Relaxed structures: C2/c Rb2PaF7(001) on P2/c ScTaO4(11-1)

1 cell of Rb2PaF7(001) on 1 of ScTaO4(11-1), with [010] along [101]; the film is strained by +0.8% and −4.9% in the plane and +2.3% along its normal. The learned potential PET-MAD placed the film on the substrate, for up to three pairs of terminations. DFT then relaxed up to 6 Å on each side of the interface, with the rest of the substrate held and the rest of the film rigid, and the same atoms of each slab alone.

The interface (42 F, 48 O, 6 Pa, 12 Rb, 12 Sc and 12 Ta atoms), relaxed in r2SCAN+rVV10:
132
Lattice="6.9225 0 0 3.2428 6.6907 0 0 0 51.84" pbc="T T F"
O 1.936 0.581 6.64
O 4.619 0.697 6.752
O 6.967 2.716 6.878
O 3 3.195 7.425
Sc 5.053 2.592 7.485
O 5.248 4.783 7.518
Ta 6.659 6.241 7.605
Ta 1.483 2.024 7.753
Sc 3.284 5.258 7.982
O 8.111 5.183 8.362
O 7.076 0.531 8.655
O 2.951 0.703 8.984
O 5.247 2.498 9.517
O 8.014 2.63 9.681
O 3.421 4.621 9.913
Ta 6.701 1.195 10.448
Sc 8.273 4.528 10.411
O 6.254 5.051 10.589
O 8.497 6.685 10.766
Ta 4.854 3.837 10.918
Sc 3.242 0.51 10.98
O 1.181 0.402 11.434
O 3.424 2.443 11.663
O 6.209 2.551 11.851
O 8.509 4.384 12.526
O 4.369 4.505 12.72
O 6.633 6.528 12.96
Ta 2.978 3.083 13.474
Sc 4.6 6.429 13.473
O 6.246 0.243 13.61
O 1.55 1.879 13.774
Sc 6.439 2.383 13.91
Ta 8.061 5.73 13.91
O 4.406 2.285 14.424
O 6.67 4.307 14.663
O 2.53 4.428 14.857
O 4.83 6.261 15.532
O 7.612 6.382 15.726
O 6.633 1.714 15.966
Sc 4.6 1.615 16.479
Ta 6.221 4.959 16.48
O 2.566 2.119 16.616
O 4.793 3.755 16.779
Ta 1.138 0.916 16.916
Sc 2.76 4.26 16.916
O 7.649 4.161 17.429
O 9.912 6.184 17.669
O 5.772 6.305 17.863
O 4.843 1.451 18.531
O 7.61 1.565 18.729
O 2.945 3.599 18.957
Sc 7.822 3.493 19.435
Ta 6.221 0.14 19.488
O 5.798 3.993 19.619
O 8.028 5.642 19.791
Ta 4.36 2.79 19.911
Sc 5.995 6.13 19.941
O 3.958 6.047 20.473
O 2.982 1.362 20.641
O 5.766 1.474 20.882
O 8.051 3.35 21.463
O 3.926 3.461 21.711
O 6.203 5.434 22.027
Ta 2.563 2.011 22.501
Sc 4.191 5.352 22.522
O 9.062 5.849 22.777
O 1.114 0.794 22.887
Sc 5.948 1.244 22.913
Ta 7.667 4.545 22.897
O 3.974 1.255 23.408
O 6.274 3.181 23.666
O 2.077 3.342 23.78
F 4.514 5.011 24.516
F 7.213 5.208 24.829
F 6.145 1.109 25.137
Rb 2.303 0.675 25.721
Pa 5.89 3.282 25.774
F 3.815 2.898 26.043
F 7.927 3.038 26.264
Rb 9.406 5.441 26.5
F 5.41 4.938 27.121
F 5.806 2.238 27.626
F 4.054 0.099 27.81
F 7.611 4.05 28.606
Rb 3.266 2.905 28.832
F 1.982 0.435 29.354
F 9.099 5.953 29.591
Pa 6.901 5.771 29.663
F 5.229 4.42 29.953
Rb 6.792 1.958 30.593
F 4.301 0.913 30.839
F 7.585 4.538 31.27
F 2.526 2.605 31.46
F 5.807 6.227 31.894
Rb 3.319 5.185 32.137
F 4.85 2.721 32.782
F 0.981 1.257 33.049
Pa 3.207 1.334 33.065
F 4.928 0.019 33.337
Rb 6.843 4.193 34.02
F 2.41 3.048 34.276
F 2.621 0.065 34.695
F 4.102 4.821 34.862
F 4.315 1.835 35.284
Rb 6.803 0.692 35.536
F 8.718 4.866 36.222
Pa 3.515 3.549 36.49
F 5.742 3.63 36.508
F 1.871 2.164 36.778
Rb 6.647 6.392 37.42
F 4.157 5.347 37.665
F 4.197 2.281 38.097
F 6.061 0.348 38.287
F 2.42 3.97 38.72
Rb 6.854 2.928 38.963
F 1.459 0.486 39.643
F 7.738 5.661 39.907
Pa 3.033 5.792 39.922
F 4.773 4.495 40.224
Rb 3.445 1.992 40.846
F 5.93 0.871 41.031
F 7.553 2.748 41.65
F 2.504 4.567 41.622
F 4.212 6.399 42.251
Rb 6.676 5.315 42.45
F 5.241 2.726 43.171
Pa 7.084 1.501 43.346
F 2.335 1.643 43.416
F 5.444 0.072 43.585
Rb 3.184 4.264 44.295
F 7.428 3.311 44.513
F 0.547 0.393 45.134

The strained slab of C2/c Rb2PaF7(001) alone (42 F, 6 Pa and 12 Rb atoms), relaxed in r2SCAN+rVV10:
60
Lattice="6.9225 0 0 3.2428 6.6907 0 0 0 34.56" pbc="T T F"
F 6.162 4.513 7.026
F 6.24 1.664 7.606
Rb 3.61 0.691 7.815
F 8.215 4.875 8.52
F 4.433 3.318 8.732
Pa 6.609 3.44 8.791
F 1.487 2.188 8.977
Rb 3.323 6.325 9.653
F 5.8 5.214 9.923
F 6.088 2.174 10.444
F 4.252 0.334 10.504
F 7.724 4.033 11.032
Rb 3.305 2.902 11.243
F 1.986 0.406 11.895
Pa 6.944 5.792 12.173
F 9.164 5.9 12.176
F 5.31 4.4 12.46
Rb 6.827 1.965 13.106
F 4.336 0.92 13.352
F 7.62 4.545 13.783
F 2.561 2.612 13.974
F 5.842 6.234 14.407
Rb 3.354 5.192 14.65
F 4.885 2.728 15.295
F 1.016 1.264 15.563
Pa 3.242 1.342 15.578
F 4.963 0.026 15.85
Rb 6.878 4.201 16.534
F 2.445 3.056 16.79
F 2.656 0.073 17.208
F 4.137 4.828 17.375
F 4.35 1.842 17.798
Rb 6.838 0.7 18.049
F 8.753 4.873 18.735
Pa 3.55 3.556 19.004
F 5.777 3.638 19.021
F 1.906 2.171 19.291
Rb 6.682 6.4 19.933
F 4.192 5.354 20.178
F 4.233 2.288 20.61
F 6.096 0.355 20.8
F 2.455 3.977 21.234
Rb 6.889 2.935 21.476
F 1.495 0.493 22.156
F 7.773 5.668 22.42
Pa 3.068 5.799 22.435
F 4.808 4.503 22.737
Rb 3.48 1.999 23.359
F 5.965 0.878 23.545
F 2.539 4.574 24.135
F 7.588 2.756 24.163
F 4.247 6.406 24.764
Rb 6.711 5.322 24.963
F 5.276 2.733 25.684
Pa 7.119 1.508 25.86
F 2.37 1.65 25.929
F 5.479 0.08 26.099
Rb 3.219 4.271 26.808
F 7.463 3.318 27.026
F 0.582 0.4 27.647
